Relaxed structures from a DFT study of the aqueous cleavage of the Si-Si bond of Si(OH)2-Si on an edge of a ten-atom cage cut from silicon and capped with H, as on a (100) face (a cluster model of silicon) by HF; 3 further explicit waters

They can include metastable forms and fragments. Learned potentials proposed many of the starting structures.

The reactants' complex (1 F, 23 H, 5 O and 10 Si atoms, singlet), relaxed in B3LYP-D4 in a continuum of water:
39
pbc="F F F"
O -2.62 0.722 0.652
Si -1.306 0.017 -0.055
O -1.687 -1.447 -0.753
Si -0.513 1.476 -1.719
Si 0.333 3.425 -0.726
Si 2.046 2.872 0.781
Si 3.751 1.734 -0.365
Si 2.904 -0.232 -1.333
Si 1.208 0.352 -2.849
Si 2.07 -1.611 0.375
Si 0.36 -0.493 1.528
Si 1.188 1.487 2.471
F -3 -3.068 2.685
O -2.527 -1.475 -3.284
O -1.806 -3.675 0.683
O -3.29 -0.36 3.016
H -3.169 -1.331 2.933
H -1.748 -2.87 0.095
H -1.612 1.819 -2.669
H -0.757 4.143 -0.01
H 0.867 4.34 -1.774
H 2.599 4.118 1.387
H 4.317 2.614 -1.426
H 4.852 1.397 0.58
H 4 -0.939 -2.059
H 1.785 1.217 -3.916
H 0.661 -0.87 -3.504
H 1.538 -2.876 -0.203
H 3.185 -1.967 1.298
H -0.189 -1.376 2.598
H 2.262 1.178 3.455
H 0.096 2.195 3.198
H -2.035 -1.467 -1.689
H -1.753 -1.35 -3.857
H -3.1 -0.715 -3.479
H -2.474 -3.327 1.84
H -0.889 -3.922 0.882
H -2.907 0.349 1.531
H -2.641 -0.083 3.681

The products' complex (1 F, 23 H, 5 O and 10 Si atoms, singlet), relaxed in B3LYP-D4 in a continuum of water:
39
pbc="F F F"
O 2.79 0.579 1.507
Si 1.282 0.61 2.093
O 0.434 1.813 1.384
Si 0.26 -1.497 2.037
Si 1.122 -2.98 0.416
Si -0.037 -3.2 -1.627
Si -2.35 -2.867 -1.41
Si -2.726 -0.807 -0.346
Si -2.058 -1.177 1.871
Si -1.633 0.921 -1.508
Si 0.601 0.454 -2.062
Si 0.733 -1.606 -3.165
F 1.365 0.991 3.681
O -1.905 2.77 2.176
O 3.803 2.518 0.022
O 1.423 3.82 -0.204
H 3.187 1.333 0.977
H -0.458 2.115 1.722
H 0.547 -2.127 3.36
H 1.128 -4.324 1.061
H 2.54 -2.622 0.132
H 0.231 -4.576 -2.138
H -2.968 -3.954 -0.6
H -2.967 -2.895 -2.765
H -4.188 -0.506 -0.353
H -2.753 -2.412 2.333
H -2.47 -0.068 2.773
H -1.753 2.208 -0.772
H -2.37 1.077 -2.796
H 1.159 1.574 -2.868
H 2.138 -1.895 -3.565
H -0.115 -1.621 -4.389
H 1.428 0.31 -0.84
H -2.343 2.228 2.851
H -2.501 2.736 1.41
H 4.43 3.085 0.498
H 3.007 3.086 -0.14
H 1 3.797 -1.075
H 0.987 3.107 0.319

An intermediate (1 F, 23 H, 5 O and 10 Si atoms, singlet), relaxed in B3LYP-D4 in a continuum of water:
39
pbc="F F F"
O -1.021 1.671 1.292
Si -0.637 0.019 1.097
O 0.446 -0.743 2.196
Si -1.815 -1.279 -0.494
Si -0.559 -3.113 -1.254
Si 1.345 -2.426 -2.436
Si 0.661 -1.156 -4.288
Si -0.53 0.733 -3.563
Si -2.412 0.01 -2.367
Si 0.822 1.988 -2.117
Si 1.311 0.691 -0.224
Si 2.631 -1.083 -1.009
F -1.958 -0.348 2.287
O -1.439 0.584 4.803
O 0.994 0.995 4.127
O 0.707 3.152 2.815
H -1.848 1.825 1.779
H 0.003 -1.353 2.81
H -3.09 -1.842 0.05
H -0.147 -3.958 -0.096
H -1.413 -3.966 -2.13
H 2.11 -3.62 -2.906
H -0.191 -1.983 -5.19
H 1.854 -0.73 -5.076
H -0.961 1.534 -4.748
H -3.208 1.194 -1.93
H -3.291 -0.795 -3.263
H 0.088 3.232 -1.741
H 2.046 2.424 -2.854
H 2.244 1.532 0.603
H 3.843 -0.616 -1.744
H 3.118 -1.928 0.121
H -1.744 0.194 3.95
H 0.051 0.863 4.528
H -1.58 -0.105 5.471
H 0.971 1.92 3.655
H 1 0.32 3.378
H 0.101 2.741 2.146
H 1.495 3.425 2.32

An intermediate (1 F, 23 H, 5 O and 10 Si atoms, singlet), relaxed in B3LYP-D4 in a continuum of water:
39
pbc="F F F"
O 1.266 -1.678 1.201
Si -0.184 -2.431 1.114
O -0.543 -2.762 2.691
Si -1.887 -1.25 0.044
Si -2.078 -1.747 -2.249
Si -1.038 -0.222 -3.694
Si -1.697 1.93 -3.032
Si -0.688 2.415 -0.97
Si -1.688 1.022 0.635
Si 1.631 2.114 -1.205
Si 2.153 -0.164 -1.457
Si 1.3 -0.446 -3.633
F 0.045 -3.863 0.377
O 2.062 -0.24 3.235
O 1.669 2.252 2.752
O 0.281 -1.158 4.809
H 1.587 -1.228 0.324
H -1.364 -3.241 2.89
H -3.124 -1.767 0.705
H -1.569 -3.13 -2.469
H -3.541 -1.771 -2.54
H -1.58 -0.5 -5.06
H -3.184 2.019 -2.939
H -1.26 2.929 -4.05
H -1.031 3.816 -0.575
H -0.976 1.093 1.943
H -3.074 1.521 0.873
H 2.042 3.075 -2.279
H 2.255 2.686 0.036
H 3.624 -0.03 -1.811
H 1.822 0.485 -4.685
H 1.582 -1.816 -4.169
H 0.716 2.435 2.791
H 1.813 -0.775 2.414
H 1.371 -0.532 3.945
H 1.924 2.473 1.838
H -0.133 -1.752 4.14
H 1.902 0.752 3.025
H -0.405 -0.511 5.039
